Relaxed crystal structures

Ti6GaSi (P-6m2), relaxed in r2SCAN:
{"group": "P-6m2", "cell": {"a": 5.655, "c": 4.563}, "sites": [["Ti", "3j", 0.4941, 0.5059, 0], ["Ti", "3k", 0.837, 0.163, 0.5], ["Ga", "1a", 0, 0, 0], ["Si", "1d", "1/3", "2/3", 0.5]]}

Sc3V2Si3 (P63/mcm), relaxed in r2SCAN:
{"group": "P6_3/mcm", "cell": {"a": 7.668, "c": 5.23}, "sites": [["Sc", "6g", 0.2448, 0, 0.25], ["V", "4d", "1/3", "2/3", 0], ["Si", "6g", 0.5977, 0, 0.25]]}

CaIrAl4Si2 (P4/mmm), relaxed in r2SCAN:
{"group": "P4/mmm", "cell": {"a": 4.139, "c": 8.381}, "sites": [["Ca", "1a", 0, 0, 0], ["Ir", "1b", 0, 0, 0.5], ["Al", "4i", 0, 0.5, 0.3319], ["Si", "2h", 0.5, 0.5, 0.1408]]}

ScHf3Si4 (Pm), relaxed in r2SCAN:
{"group": "Pm", "cell": {"a": 5.259, "b": 3.728, "c": 6.987, "beta": 90.35}, "sites": [["Sc", "1a", 0, 0, 0], ["Hf", "1a", 0.254, 0, 0.5013], ["Hf", "1b", 0.4981, 0.5, 0.1495], ["Hf", "1b", 0.7486, 0.5, 0.6443], ["Si", "1a", 0.514, 0, 0.8653], ["Si", "1a", 0.7368, 0, 0.3663], ["Si", "1b", 0.0121, 0.5, 0.2829], ["Si", "1b", 0.2348, 0.5, 0.7825]]}

ScHf3Si4 (Pmm2), relaxed in r2SCAN:
{"group": "Pmm2", "cell": {"a": 3.741, "b": 3.717, "c": 9.834}, "sites": [["Sc", "1a", 0, 0, 0.14], ["Hf", "1b", 0, 0.5, 0.8494], ["Hf", "1c", 0.5, 0, 0.6415], ["Hf", "1d", 0.5, 0.5, 0.3527], ["Si", "1a", 0, 0, 0.4155], ["Si", "1b", 0, 0.5, 0.5746], ["Si", "1c", 0.5, 0, 0.9167], ["Si", "1d", 0.5, 0.5, 0.0737]]}

SrRhAl4Si2 (P4/mmm), relaxed in r2SCAN:
{"group": "P4/mmm", "cell": {"a": 4.199, "c": 8.328}, "sites": [["Sr", "1a", 0, 0, 0], ["Rh", "1b", 0, 0, 0.5], ["Al", "4i", 0, 0.5, 0.334], ["Si", "2h", 0.5, 0.5, 0.1442]]}
